Relaxed point defects in Sr2CaMoO6 (P21/c)

Each is one defect in a periodic cell, named by the atoms that it adds and removes. Nearby atoms may have rearranged, and its site needn't be the most stable one. Unless it was free, the lattice is the bulk crystal's, which may come from another functional.

One O vacancy (Ca8Mo8O47Sr16, charge +2), loosely relaxed in r2SCAN:
79
Lattice="-11.4985 0 -0.0012 -5.7213 5.8695 8.1758 5.7213 5.8695 -8.1758" pbc="T T T"
Ca -0.042 5.87 -8.164
Sr 2.815 5.618 -6.126
Sr -2.879 5.518 -5.997
O -6.175 6.095 -5.961
O -0.454 6.027 -5.935
O -4.715 4.286 -4.454
O 1.035 4.284 -4.453
O -4.197 6.964 -4.433
O 1.555 6.955 -4.384
Mo -5.748 5.882 -4.093
Mo 0.006 5.858 -4.079
Ca -8.657 2.935 -4.035
O -7.306 4.797 -3.793
O -1.577 4.792 -3.792
O -1.04 7.44 -3.718
O -6.802 7.474 -3.718
O -5.27 5.735 -2.255
O 0.469 5.683 -2.228
Sr -8.582 6.285 -2.176
Sr -5.668 3.147 -2.137
Sr -0.169 3.17 -2.033
Sr -2.801 6.138 -2.042
Sr -5.752 9.06 -2.019
Sr -0.11 9.062 -2.043
O -3.259 2.753 -1.869
O -3.281 8.666 -1.86
O -9.144 8.735 -1.835
O -9.274 2.518 -1.72
O -7.595 4.599 -0.573
O -7.097 7.713 -0.371
O -7.546 10.373 -0.367
O -7.256 1.778 -0.348
O -1.842 4.512 -0.328
O -1.314 7.692 -0.283
O -1.792 10.378 -0.348
O -1.321 1.848 -0.236
Mo -8.517 3.146 -0.116
Mo -2.895 2.928 0.006
Ca -11.465 5.84 0
Ca -5.72 5.899 -0.026
Mo -8.609 8.821 0.008
Mo -2.868 8.791 0.013
Ca -0.066 11.708 0.001
O -4.494 3.982 0.221
O -10.226 3.795 0.313
O -4.401 9.902 0.294
O -3.945 1.354 0.361
O -3.927 7.23 0.357
O -9.684 7.261 0.382
O -10.089 10.014 0.405
O -8.209 2.999 1.725
O -2.535 3.109 1.877
O -8.11 8.909 1.863
O -2.432 8.945 1.878
Sr -2.897 5.65 2.033
Sr -5.65 8.543 2.034
Sr -11.452 8.565 2.01
Sr -5.623 2.674 2.078
Sr -11.614 2.82 2.208
Sr -8.641 5.746 2.176
O -11.909 5.988 2.227
O -6.185 5.996 2.21
O -4.678 4.3 3.738
O -10.346 4.356 3.737
O -9.971 7.032 3.798
O -4.187 6.962 3.76
Ca -8.591 2.917 4.05
Ca -2.892 2.953 4.111
Mo -11.474 5.885 4.09
Mo -5.723 5.871 4.087
Ca -8.583 8.798 4.085
O -12.971 4.705 4.344
O -7.279 4.766 4.365
O -6.799 7.422 4.433
O -12.584 7.412 4.464
O -11.05 5.745 5.949
O -5.282 5.734 5.952
Sr -14.276 5.976 6.013
Sr -8.57 6.067 6.126

One Ca vacancy (Ca7Mo8O48Sr16, charge -2), loosely relaxed in r2SCAN:
79
Lattice="-11.4985 0 -0.0012 -5.7213 5.8695 8.1758 5.7213 5.8695 -8.1758" pbc="T T T"
Sr -3.073 5.545 -6.191
Sr 2.865 5.606 -6.201
O -6.251 5.979 -5.882
O -0.569 6.047 -5.934
O -4.706 4.273 -4.464
O 1.033 4.305 -4.492
O 1.541 6.95 -4.478
O -4.206 6.954 -4.439
Ca -2.888 2.935 -4.09
Ca 2.861 2.935 -4.089
Mo -5.771 5.871 -4.1
Mo -0.021 5.892 -4.098
O -1.552 4.774 -3.752
O -7.288 4.74 -3.711
O -6.826 7.426 -3.659
O -1.014 7.473 -3.649
O -5.254 5.71 -2.231
O 0.479 5.683 -2.245
Sr -2.825 6.123 -2.058
Sr -5.809 3.214 -2.049
Sr -0.033 3.17 -2.046
Sr -8.574 6.124 -2.049
Sr -5.823 9.058 -2.025
O -9.087 2.782 -1.862
O -3.361 2.81 -1.852
O -3.393 8.585 -1.861
O -9.124 8.655 -1.867
Sr -0.073 9.251 -1.85
O -7.562 4.529 -0.405
O -1.847 4.562 -0.361
O -7.089 7.696 -0.358
O -7.581 10.381 -0.384
O -1.941 10.353 -0.402
O -7.022 1.872 -0.339
O -1.332 1.919 -0.332
O -1.332 7.72 -0.31
Ca -5.749 0.001 -0.002
Mo -8.602 2.933 0.005
Mo -2.848 2.943 0.002
Ca -5.749 5.87 -0.003
Ca -0.001 5.871 -0.001
Mo -8.651 8.797 -0.006
Mo -2.896 8.809 -0.009
O -10.168 4.02 0.306
O -10.165 9.821 0.329
O -4.477 9.867 0.335
O -9.558 1.39 0.401
O -3.917 1.358 0.379
O -4.41 4.042 0.354
O -9.653 7.178 0.359
O -3.936 7.213 0.401
Sr -11.427 2.487 1.848
O -8.137 8.93 1.848
O -2.376 3.084 1.863
O -8.105 3.158 1.857
O -2.412 8.96 1.858
Sr -5.676 2.683 2.023
Sr -2.926 5.617 2.047
Sr -5.689 8.524 2.046
Sr -11.465 8.57 2.042
Sr -8.671 5.62 2.053
O -6.243 6.029 2.226
O -11.979 6.056 2.242
O -10.482 4.269 3.642
O -4.671 4.314 3.656
O -9.947 6.966 3.747
O -4.21 7.002 3.707
Ca -8.61 2.935 4.086
Ca -2.86 2.935 4.087
Mo -11.477 5.848 4.094
Mo -5.726 5.87 4.095
O -7.29 4.786 4.438
O -13.038 4.789 4.475
O -12.531 7.435 4.488
O -6.793 7.466 4.462
O -10.93 5.694 5.93
O -5.243 5.76 5.878
Sr -14.358 6.138 6.196
Sr -8.428 6.196 6.189

One Mo vacancy (Ca8Mo7O48Sr16, charge -6), loosely relaxed in r2SCAN:
79
Lattice="-11.4985 0 -0.0012 -5.7213 5.8695 8.1758 5.7213 5.8695 -8.1758" pbc="T T T"
O -5.976 5.747 -6.291
Sr -3.307 5.561 -5.944
O -0.664 5.974 -5.909
Sr 3.222 5.825 -5.748
O 1.033 4.33 -4.545
O 1.418 7.059 -4.544
O -4.042 7.204 -4.37
O -4.327 4.16 -4.137
Mo -0.01 5.869 -4.085
O -7.181 7.6 -4.022
O -7.462 4.53 -3.832
O -1.431 4.675 -3.629
O -1.044 7.415 -3.641
Sr -3.271 5.909 -2.457
Sr -5.661 8.423 -2.385
Sr -5.816 3.589 -2.279
O 0.643 5.762 -2.267
Sr -8.195 6.176 -2.259
Sr -0.064 3.331 -1.886
O -5.563 6.005 -1.887
O -3.241 8.547 -1.854
O -9.072 8.685 -1.868
Sr -0.077 8.964 -1.924
O -9.157 2.72 -1.845
O -3.335 2.717 -1.822
O -1.773 10.329 -0.489
O -7.018 1.911 -0.362
O -1.828 4.533 -0.402
O -7.671 4.552 -0.368
O -1.319 1.831 -0.314
O -6.975 7.887 -0.275
O -7.733 10.486 -0.259
O -1.328 7.688 -0.184
Mo -8.62 2.936 -0.001
Mo -2.872 2.933 -0.003
Ca -11.441 5.935 -0.047
Mo -8.626 8.802 0.001
Mo -2.872 8.8 -0.002
Ca -5.804 11.671 0.045
Ca -5.819 5.878 0.206
O -4.421 9.913 0.174
O -4.43 4.036 0.301
O -9.514 7.121 0.263
O -10.271 9.726 0.284
O -9.57 1.317 0.353
O -3.917 1.325 0.401
O -10.221 3.959 0.359
O -3.974 7.278 0.488
O -2.428 3.138 1.822
O -8.079 3.155 1.837
O -2.505 9.059 1.847
Sr -5.673 2.534 1.887
Sr -2.749 5.664 1.931
Sr -5.675 8.648 1.924
O -8.178 8.923 1.873
Sr -8.888 5.565 2.027
O -11.75 6.081 2.208
Sr -11.43 2.276 2.291
O -6.556 6.258 2.382
Sr -11.587 9.222 2.413
O -4.861 4.332 3.349
O -4.231 6.93 3.553
O -10.48 4.25 3.757
O -9.814 6.81 3.968
Ca -8.49 2.986 4.084
Ca -3.022 3.099 4.067
Mo -11.486 5.869 4.085
Mo -5.733 5.871 4.087
Ca -8.446 8.638 4.113
Ca -2.974 8.754 4.087
O -13.161 4.933 4.205
O -12.481 7.489 4.424
O -7.235 4.811 4.621
O -6.603 7.409 4.823
O -4.911 5.481 5.792
O -11.224 5.64 5.965
Sr -8.727 6.064 6.244
Sr -14.077 6.175 6.155
Ca -5.649 5.862 7.969

One Mo vacancy (Ca8Mo7O48Sr16, charge -5, atomic moments summing to 0.9 μB), loosely relaxed in r2SCAN:
79
Lattice="-11.4985 0 -0.0012 -5.7213 5.8695 8.1758 5.7213 5.8695 -8.1758" pbc="T T T"
O -5.983 5.745 -6.273
Sr -3.273 5.549 -5.973
O -0.658 5.971 -5.909
Sr 3.182 5.821 -5.805
O 1.066 4.347 -4.542
O 1.41 7.069 -4.539
O -4.088 7.177 -4.358
O -4.337 4.189 -4.132
Mo -0.01 5.869 -4.085
O -7.173 7.571 -4.027
O -7.418 4.556 -3.841
O -1.425 4.665 -3.634
O -1.08 7.396 -3.64
Sr -3.224 5.916 -2.392
Sr -5.682 8.463 -2.362
O 0.639 5.764 -2.267
Sr -5.794 3.559 -2.234
Sr -8.23 6.191 -2.222
O -9.134 2.742 -1.853
Sr -0.056 3.315 -1.894
O -5.553 6.004 -1.907
O -3.263 8.555 -1.856
O -9.058 8.691 -1.873
Sr -0.072 8.958 -1.938
O -3.339 2.717 -1.823
O -1.772 10.325 -0.486
O -7.021 1.911 -0.357
O -1.83 4.53 -0.41
O -7.662 4.552 -0.352
O -1.318 1.83 -0.305
O -6.977 7.881 -0.274
O -1.338 7.682 -0.204
O -7.732 10.487 -0.244
Mo -8.621 2.936 -0.001
Mo -2.872 2.933 -0.004
Ca -11.446 5.931 -0.045
Mo -8.626 8.802 0.001
Mo -2.872 8.8 -0.002
Ca -5.798 11.676 0.041
Ca -5.815 5.886 0.199
O -9.515 7.121 0.249
O -4.411 9.919 0.194
O -9.58 1.318 0.342
O -4.431 4.037 0.293
O -10.27 9.731 0.282
O -3.916 1.33 0.407
O -10.221 3.957 0.355
O -3.975 7.28 0.484
O -8.103 3.13 1.848
O -2.421 3.139 1.822
O -2.482 9.051 1.85
Sr -5.681 2.551 1.893
Sr -2.759 5.671 1.941
Sr -5.678 8.654 1.938
O -8.192 8.917 1.878
Sr -8.875 5.57 2.026
Sr -11.454 2.307 2.245
O -11.758 6.099 2.211
O -6.531 6.248 2.371
Sr -11.564 9.179 2.383
O -4.837 4.341 3.363
O -4.228 6.951 3.582
O -10.488 4.241 3.743
O -9.818 6.815 3.966
Ca -8.513 2.981 4.094
Ca -3.015 3.093 4.06
Mo -11.485 5.869 4.085
Mo -5.733 5.87 4.086
Ca -8.455 8.646 4.119
Ca -2.951 8.757 4.079
O -13.154 4.928 4.205
O -12.473 7.498 4.435
O -7.24 4.79 4.591
O -6.629 7.401 4.807
O -4.937 5.492 5.803
O -11.216 5.623 5.961
Sr -8.718 6.058 6.233
Sr -14.09 6.169 6.152
Ca -5.654 5.854 7.976

One interstitial O atom (Ca8Mo8O49Sr16, charge -2), loosely relaxed in r2SCAN:
81
Lattice="-11.4985 0 -0.0012 -5.7213 5.8695 8.1758 5.7213 5.8695 -8.1758" pbc="T T T"
Sr -2.947 5.584 -6.134
Sr 2.824 5.677 -6.133
O -6.201 5.896 -5.974
O -0.489 6.068 -5.902
O -4.615 4.324 -4.471
O -4.226 6.986 -4.48
O 1.013 4.283 -4.442
O 1.57 6.927 -4.352
Mo -5.733 5.856 -4.072
Mo -0.006 5.873 -4.052
Ca -8.593 8.777 -4.098
O -7.29 4.78 -3.789
O -1.551 4.769 -3.744
O -6.762 7.424 -3.71
O -1.058 7.462 -3.702
O -5.225 5.641 -2.259
O 0.403 5.754 -2.188
Sr 0 3.185 -2.069
Sr -5.755 2.996 -2.046
Sr -8.615 6.094 -2.036
Sr -2.764 6.106 -2.026
Sr 0.008 9.023 -2.037
Sr -5.816 9.206 -2.029
O -8.984 2.717 -1.923
O -3.269 2.699 -1.864
O -3.378 8.524 -1.853
O -9.025 8.624 -1.862
O -1.813 10.371 -0.515
O -7.603 4.541 -0.36
O -1.24 1.859 -0.293
O -1.854 4.5 -0.342
O -7.047 7.685 -0.313
O -1.317 7.735 -0.347
O -7.593 10.375 -0.324
O -7.055 1.892 -0.214
Mo -2.852 8.804 -0.053
Ca -5.773 0.023 0.025
Mo -8.652 2.947 -0.036
Mo -2.835 2.874 -0.014
O -10.249 3.896 0.001
Ca -5.718 5.833 -0.049
Mo -8.604 8.769 0.012
O -4.445 9.918 0.188
O -4.411 3.964 0.303
Ca -11.535 5.836 0.261
O -10.16 9.857 0.311
O -9.633 1.321 0.374
O -3.904 1.316 0.351
O -9.648 7.202 0.352
O -3.908 7.23 0.412
O -8.282 3.179 1.849
O -2.486 9.123 1.789
O -2.388 2.964 1.851
O -8.094 8.903 1.859
Sr -11.373 2.613 1.98
Sr -5.777 2.737 2.024
Sr -3.058 5.507 2.043
Sr -5.608 8.503 1.982
Sr -8.579 5.71 2.089
Sr -11.525 8.738 2.09
O -6.076 5.926 2.211
O -10.861 4.915 2.27
O -12.477 6.572 2.257
O -4.651 4.229 3.722
O -4.177 6.969 3.739
O -9.982 7.063 3.715
Mo -11.505 5.884 3.837
Ca -2.822 8.777 4.024
Ca -8.636 2.95 4.102
Mo -5.685 5.848 4.123
Ca -8.571 8.791 4.087
O -12.977 4.734 4.277
O -7.203 4.739 4.434
O -6.764 7.393 4.415
O -10.202 4.471 4.47
O -12.536 7.529 4.45
O -5.113 5.689 5.916
O -11.333 6.011 6.006
Sr -8.844 5.958 5.996
Sr -14.059 6.158 6.056
Ca -5.696 5.849 8.111

One interstitial O atom (Ca8Mo8O49Sr16, charge -1, atomic moments summing to 0.9 μB), loosely relaxed in r2SCAN:
81
Lattice="-11.4985 0 -0.0012 -5.7213 5.8695 8.1758 5.7213 5.8695 -8.1758" pbc="T T T"
Ca -0.041 5.889 -8.148
Sr -2.941 5.588 -6.137
Sr 2.817 5.655 -6.139
O -6.212 5.895 -5.976
O -0.483 6.062 -5.914
O -4.619 4.326 -4.472
O 1.02 4.286 -4.454
O -4.233 6.988 -4.491
O 1.57 6.93 -4.36
Mo -5.735 5.857 -4.078
Mo 0 5.874 -4.068
Ca -8.593 8.782 -4.101
Ca -2.894 8.797 -4.075
O -7.282 4.769 -3.781
O -1.541 4.767 -3.751
O -6.766 7.426 -3.718
O -1.056 7.456 -3.715
O -5.229 5.656 -2.26
O 0.413 5.753 -2.197
Sr -0.013 3.184 -2.062
Sr -8.601 6.098 -2.052
Sr 0.001 9.016 -2.051
Sr -5.775 3.06 -2.031
Sr -2.77 6.098 -2.033
Sr -5.807 9.161 -2.022
O -9.008 2.736 -1.913
O -3.289 2.72 -1.866
O -3.374 8.53 -1.856
O -9.032 8.623 -1.863
O -1.808 10.357 -0.501
O -7.596 4.532 -0.371
O -1.317 7.717 -0.353
O -1.259 1.845 -0.311
O -1.844 4.5 -0.341
O -7.051 7.68 -0.321
O -7.566 10.365 -0.345
O -7.065 1.884 -0.221
Mo -2.854 8.794 -0.051
Mo -2.846 2.877 -0.016
Mo -8.652 2.952 -0.035
Ca -5.72 5.839 -0.043
Mo -8.598 8.774 0.002
O -10.253 3.919 0.052
Ca -11.519 5.853 0.151
O -4.434 9.909 0.208
O -3.9 1.316 0.348
O -4.417 3.967 0.304
O -10.141 9.876 0.301
O -9.64 1.322 0.361
O -9.659 7.209 0.362
O -3.906 7.222 0.407
O -2.387 2.983 1.845
O -2.458 9.075 1.797
Sr -11.4 2.562 1.944
O -8.296 3.189 1.85
O -8.103 8.902 1.852
Sr -5.777 2.737 2.03
Sr -3.048 5.513 2.038
Sr -5.62 8.507 1.985
Sr -8.575 5.724 2.085
Sr -11.484 8.747 2.061
O -6.098 5.943 2.209
O -12.367 6.508 2.264
O -10.971 4.932 2.378
O -4.643 4.243 3.706
O -4.179 6.969 3.739
O -9.987 7.067 3.715
Mo -11.508 5.921 3.988
Ca -2.842 8.794 4.036
Mo -5.687 5.846 4.113
Ca -8.57 8.802 4.087
O -12.983 4.752 4.327
O -10.188 4.471 4.418
O -7.201 4.728 4.421
O -6.781 7.381 4.432
O -12.562 7.515 4.463
O -5.132 5.683 5.915
O -11.267 6.008 5.991
Sr -8.755 5.99 6.014
Sr -14.137 6.15 6.094
Ca -5.704 5.841 8.11

One interstitial Sr atom (Ca8Mo8O48Sr17, charge +2), loosely relaxed in r2SCAN:
81
Lattice="-11.4985 0 -0.0012 -5.7213 5.8695 8.1758 5.7213 5.8695 -8.1758" pbc="T T T"
Sr -3.86 4.978 -6.237
Sr 2.785 5.654 -6.185
O -6.165 5.915 -5.96
O 0.109 6.089 -5.995
Sr -2.056 6.899 -6.002
O -4.139 6.852 -4.492
O -4.886 4.139 -4.323
O 1.033 4.226 -4.336
O -1.575 4.942 -4.155
O 1.699 6.933 -4.2
Ca -8.596 2.937 -4.092
Ca -2.88 2.958 -4.088
Mo 0.143 5.855 -4.075
Mo -5.827 5.881 -4.008
O -0.98 7.518 -3.898
O -6.728 7.503 -3.775
O -7.379 4.873 -3.746
O 0.348 5.709 -2.224
O -5.257 5.764 -2.243
Sr -2.77 6.118 -2.166
Sr -0.011 3.126 -2.053
Sr -0.059 9.072 -2.061
Sr -5.732 3.136 -2.039
Sr -8.642 6.15 -2.048
Sr -5.743 9.07 -2.028
O -3.272 2.85 -1.904
O -3.321 8.591 -1.877
O -9.04 8.705 -1.904
O -9.052 2.727 -1.846
O -7.537 4.507 -0.483
O -1.77 4.515 -0.46
O -7.066 7.727 -0.382
O -1.907 10.41 -0.403
O -1.269 1.882 -0.309
O -1.342 7.706 -0.293
O -7.064 1.845 -0.161
Mo -8.615 3.046 -0.057
Mo -2.813 2.985 -0.053
Mo -8.645 8.703 -0.075
O -7.709 10.396 -0.109
Ca -0.026 5.85 0.016
Ca -5.722 5.904 -0.017
Mo -2.892 8.799 -0.006
O -10.385 9.672 0.146
O -3.876 1.414 0.23
O -4.355 4.113 0.243
O -9.621 7.079 0.199
O -10.172 4.007 0.277
O -4.473 9.849 0.261
O -3.94 7.251 0.394
O -9.616 1.354 0.483
O -2.454 3.111 1.833
O -8.377 8.712 1.84
O -8.106 3.304 1.859
O -2.434 8.996 1.851
Sr -11.419 2.639 2.018
Sr -5.409 2.884 2.011
Sr -11.568 8.39 2.033
Sr -5.757 8.612 2.036
Sr -8.633 5.748 2.094
Sr -2.931 5.68 2.05
O -11.961 5.969 2.246
O -6.162 6.022 2.217
O -10.472 4.265 3.723
O -4.614 4.369 3.743
O -9.942 6.944 3.833
O -4.194 7.036 3.751
Ca -14.291 2.99 4.08
Mo -11.486 5.85 4.111
Mo -5.702 5.93 4.082
Ca -8.614 3.093 4.154
O -7.25 4.848 4.437
O -6.772 7.505 4.412
O -13.012 4.783 4.507
O -12.535 7.433 4.452
O -5.238 5.8 5.936
O -10.998 5.709 5.96
Sr -8.563 6.195 6.102
Sr -14.286 6.087 6.209
Ca -11.416 5.863 8.137
Ca -5.807 5.875 8.093

One interstitial Sr atom (Ca8Mo8O48Sr17, charge +3, atomic moments summing to 0.9 μB), loosely relaxed in r2SCAN:
81
Lattice="-11.4985 0 -0.0012 -5.7213 5.8695 8.1758 5.7213 5.8695 -8.1758" pbc="T T T"
Sr -3.83 4.959 -6.171
Sr 2.796 5.638 -6.188
O 0.24 6.308 -6.025
Sr -2.007 6.886 -6.027
O -6.141 5.904 -5.932
O -4.113 6.857 -4.486
O 1.032 4.243 -4.439
O -4.869 4.126 -4.271
O -1.549 4.939 -4.315
Ca -8.6 2.962 -4.126
Mo 0.188 5.881 -4.105
O 1.784 6.864 -4.122
Ca -2.912 2.926 -4.026
Mo -5.833 5.887 -3.991
O -0.967 7.51 -3.882
O -6.712 7.508 -3.776
O -7.357 4.866 -3.695
O 0.33 5.665 -2.268
Sr -2.737 6.203 -2.296
O -5.221 5.791 -2.238
Sr -5.853 3.124 -2.077
Sr 0.071 3.05 -2.114
Sr -8.645 6.124 -1.987
Sr -5.774 9.058 -2.016
Sr -0.046 9.071 -2.041
O -8.984 2.754 -1.869
O -3.349 8.63 -1.856
O -8.983 8.733 -1.883
O -3.445 2.613 -1.798
O -1.752 4.459 -0.757
O -7.498 4.501 -0.398
O -1.876 10.41 -0.39
O -1.268 1.891 -0.305
O -7.072 7.729 -0.312
O -1.372 7.68 -0.326
O -7.077 1.85 -0.155
Mo -8.633 3.04 -0.057
Mo -2.71 3.086 -0.029
Ca -0.06 5.832 -0.029
Ca -5.677 5.942 -0.032
Mo -8.667 8.707 -0.045
Mo -2.889 8.803 0.013
O -7.717 10.395 0.008
O -3.941 1.483 0.095
O -10.204 3.996 0.205
O -9.675 7.081 0.161
O -10.371 9.688 0.162
O -4.209 4.215 0.302
O -4.441 9.908 0.296
O -9.611 1.365 0.469
O -3.963 7.315 0.484
O -2.391 3.061 1.8
O -2.367 9.016 1.848
O -8.188 3.303 1.876
O -8.456 8.624 1.887
Sr -5.6 3.157 1.974
Sr -11.526 8.36 2.03
Sr -5.814 8.622 2.025
Sr -11.331 2.617 2.058
Sr -8.638 5.793 2.061
Sr -2.938 5.762 2.173
O -11.945 5.914 2.209
O -6.139 5.914 2.223
O -10.484 4.245 3.774
O -4.572 4.388 3.775
O -9.967 6.917 3.848
O -4.26 7.1 3.772
Ca -14.31 2.955 4.072
Mo -11.509 5.824 4.092
Mo -5.714 5.925 4.112
Ca -8.622 3.074 4.156
O -13.062 4.779 4.44
O -12.574 7.415 4.381
O -6.839 7.452 4.413
O -7.21 4.786 4.463
O -11.108 5.697 5.964
O -5.223 5.828 5.953
Sr -8.615 6.045 6.085
Sr -14.259 6.068 6.22
Ca -5.788 5.869 8.118
Ca -11.451 5.861 8.152

One interstitial Ca atom (Ca9Mo8O48Sr16, charge +2), loosely relaxed in r2SCAN:
81
Lattice="-11.4985 0 -0.0012 -5.7213 5.8695 8.1758 5.7213 5.8695 -8.1758" pbc="T T T"
Sr -2.83 5.386 -6.119
Sr 2.863 5.635 -6.131
O -0.464 6.046 -5.949
O -5.988 6.395 -5.923
O -4.749 4.29 -4.534
O 1.089 4.292 -4.534
O 1.592 6.901 -4.394
O -3.978 6.872 -4.222
Ca -8.624 2.945 -4.098
Mo 0.017 5.837 -4.098
Mo -5.716 5.915 -4.085
Ca 2.76 8.809 -4.044
Ca -2.682 8.859 -3.981
O -7.25 4.791 -3.895
O -1.54 4.748 -3.815
O -6.824 7.445 -3.725
O -0.938 7.438 -3.628
O 0.495 5.567 -2.252
O -5.297 5.785 -2.257
Sr -5.739 3.235 -2.21
Sr -8.577 6.16 -2.172
Sr -5.744 8.971 -2.088
Sr -0.101 3.101 -1.998
Sr -2.778 6.14 -2.05
O -3.315 2.748 -1.936
O -9.101 2.783 -1.89
O -9.148 8.655 -1.861
Sr -0.051 9.154 -1.93
O -3.244 8.775 -1.842
O -6.959 1.935 -0.455
O -7.67 4.59 -0.41
O -7.102 7.679 -0.427
O -7.544 10.33 -0.381
O -1.329 7.678 -0.314
O -1.423 1.906 -0.15
Mo -8.48 2.947 -0.161
O -1.882 4.497 -0.2
O -1.74 10.394 -0.214
Mo -3.069 2.931 -0.081
Ca -11.436 5.863 -0.081
O -4.644 3.952 -0.02
Ca -5.785 5.895 -0.04
Mo -8.613 8.758 -0.038
Mo -2.855 8.831 0.019
Ca -5.769 11.719 -0.02
Ca -11.437 0.09 0.057
O -9.393 1.198 0.285
O -3.946 1.303 0.302
O -3.99 7.283 0.271
O -10.144 9.887 0.316
O -10.215 3.787 0.403
O -9.659 7.188 0.351
O -4.348 9.954 0.366
O -8.053 3.052 1.826
O -8.125 8.849 1.824
O -3.035 3.224 1.868
Sr -12.262 3.556 1.942
O -2.408 8.794 1.878
Sr -8.618 5.586 2.047
Sr -2.981 5.898 2.003
Sr -11.421 8.481 1.957
Sr -5.672 8.57 2.038
Ca -10.081 2.176 2.14
Sr -5.591 2.698 2.065
O -11.956 5.97 2.177
O -6.082 5.976 2.224
O -10.415 4.187 3.577
O -9.961 6.931 3.706
O -4.168 6.97 3.833
O -4.798 4.28 3.962
Ca -8.604 8.769 4.035
Mo -11.441 5.85 4.105
Mo -5.746 5.909 4.113
O -12.984 4.678 4.285
O -7.356 4.907 4.408
O -6.773 7.504 4.39
O -12.544 7.338 4.463
O -10.957 5.599 5.892
O -5.364 5.885 6.01
Sr -14.353 6.028 6.097
Sr -8.499 6.078 6.231

One interstitial Mo atom (Ca8Mo9O48Sr16, charge +6), loosely relaxed in r2SCAN:
81
Lattice="-11.4985 0 -0.0012 -5.7213 5.8695 8.1758 5.7213 5.8695 -8.1758" pbc="T T T"
Sr 2.825 5.783 -6.182
O -0.294 5.795 -6.016
O -6.195 5.938 -5.968
Sr -2.846 5.762 -5.867
O -4.509 4.352 -4.512
O -4.312 7.071 -4.417
O 1.45 7.062 -4.38
O 1.253 4.428 -4.181
Mo -5.74 5.823 -4.132
Mo -0.004 5.859 -4.137
Ca -2.861 8.733 -4.067
Ca -8.62 2.933 -4.047
O -1.208 7.3 -3.977
O -1.428 4.584 -3.946
O -7.094 4.558 -3.759
O -6.963 7.291 -3.76
Sr -8.731 5.855 -2.456
O -5.2 5.743 -2.275
Sr -2.712 5.868 -2.188
O 0.207 5.905 -2.201
Sr -5.465 8.796 -2.244
Sr -5.57 3.111 -2.136
Sr -0.141 3.265 -2.033
Sr -0.311 8.751 -2.035
O -3.071 2.882 -1.934
O -9.046 3.02 -1.756
O -3.02 8.392 -1.831
O -9.205 8.584 -1.703
O -6.873 7.818 -0.53
O -7.06 2.022 -0.362
O -1.833 10.374 -0.421
O -7.857 10.724 -0.393
O -1.233 1.878 -0.243
O -1.851 4.547 -0.215
O -7.627 5.203 -0.192
Ca -5.243 5.775 -0.118
Mo -8.818 9.289 -0.094
Mo -2.824 2.898 -0.027
Mo -2.826 8.81 0.047
O -3.879 1.281 0.148
Mo -8.751 2.734 0.086
Ca -11.503 5.852 0.059
O -1.188 7.788 0.053
O -4.445 9.816 0.082
O -4.477 3.838 0.171
O -9.637 1.206 0.326
O -10.126 3.975 0.431
O -3.839 7.255 0.548
O -10.348 9.877 0.477
Mo -7.719 6.789 0.611
O -9.508 7.083 0.583
O -7.989 8.834 1.543
O -8.101 3.046 1.818
Sr -5.635 2.597 1.931
O -2.567 2.963 1.873
O -2.577 9.15 1.924
O -6.685 6.446 2.01
Sr -11.627 2.643 2.114
Sr -2.79 5.604 2.098
Sr -5.382 8.795 2.163
O -11.75 5.866 2.306
Sr -11.649 8.613 2.253
Sr -9.135 5.205 2.443
O -4.792 4.466 3.337
O -4.26 6.983 3.804
O -10.528 4.126 3.893
Ca -8.523 8.657 3.948
O -9.984 6.907 3.987
Ca -2.955 2.979 4.135
Mo -11.591 5.825 4.196
Mo -5.678 5.793 4.314
O -13.184 4.823 4.37
O -7.253 4.751 4.359
O -12.58 7.418 4.448
O -6.726 7.316 4.59
O -5.082 5.392 5.966
O -11.14 5.568 5.972
Sr -14.269 6.344 5.98
Sr -8.651 6.106 6.138
Ca -11.46 5.854 8.123
Ca -5.815 5.857 8.146

One interstitial Mo atom (Ca8Mo9O48Sr16, charge +5, atomic moments summing to 0.9 μB), loosely relaxed in r2SCAN:
81
Lattice="-11.4985 0 -0.0012 -5.7213 5.8695 8.1758 5.7213 5.8695 -8.1758" pbc="T T T"
Sr 2.829 5.734 -6.202
O -0.343 5.812 -6.007
O -6.188 5.949 -5.971
Sr -2.871 5.682 -5.909
O -4.535 4.312 -4.5
O -4.277 7.026 -4.418
O 1.475 7.025 -4.407
O 1.23 4.405 -4.233
Mo -5.734 5.81 -4.132
Mo -0.015 5.854 -4.136
Ca -2.849 8.717 -4.091
Ca 2.769 8.826 -4.024
O -1.463 4.62 -3.898
O -1.153 7.337 -3.926
O -7.118 4.567 -3.787
O -6.936 7.298 -3.77
Sr -8.725 5.841 -2.459
O -5.218 5.716 -2.271
Sr -5.565 3.106 -2.171
O 0.245 5.868 -2.207
Sr -5.486 8.813 -2.239
Sr -2.736 5.911 -2.108
Sr -0.134 3.267 -2.02
Sr -0.269 8.775 -2.015
O -3.088 2.85 -1.926
O -3.034 8.442 -1.857
O -9.047 3.031 -1.765
O -9.16 8.448 -1.676
O -7.037 2.056 -0.386
O -6.714 7.904 -0.421
O -1.795 10.347 -0.424
O -7.824 10.738 -0.442
O -1.244 1.862 -0.234
O -1.799 4.513 -0.229
O -7.763 5.353 -0.194
Ca -5.401 5.791 -0.091
Mo -8.794 9.285 -0.098
Mo -2.825 2.899 -0.025
O -1.201 7.738 -0.005
Mo -2.819 8.789 0.033
Mo -8.742 2.737 0.077
Ca -11.453 5.84 0.058
O -4.389 9.863 0.124
O -3.898 1.294 0.169
O -4.44 3.899 0.176
O -9.618 1.209 0.319
O -10.137 3.941 0.448
O -10.359 9.899 0.445
O -3.844 7.223 0.452
Mo -7.812 6.973 0.632
O -9.636 7.148 0.797
O -7.998 8.964 1.613
O -8.066 3.044 1.799
Sr -5.607 2.584 1.922
O -2.573 2.966 1.881
O -2.541 9.075 1.906
O -6.76 6.525 2.039
Sr -11.632 2.643 2.117
Sr -2.817 5.594 2.067
Sr -5.414 8.764 2.114
Sr -11.583 8.559 2.192
O -11.79 5.839 2.299
Sr -9.076 5.193 2.434
O -4.801 4.46 3.333
O -4.278 6.982 3.769
O -10.525 4.117 3.882
O -9.984 6.891 3.986
Ca -8.509 8.644 3.954
Ca -14.341 8.786 4.11
Mo -11.581 5.806 4.176
Mo -5.69 5.8 4.302
O -13.183 4.805 4.376
O -7.256 4.751 4.362
O -12.57 7.406 4.431
O -6.729 7.315 4.651
O -5.064 5.396 5.945
O -11.14 5.562 5.97
Sr -14.252 6.35 5.974
Sr -8.654 6.071 6.149
Ca -11.481 5.853 8.124
Ca -5.793 5.853 8.14
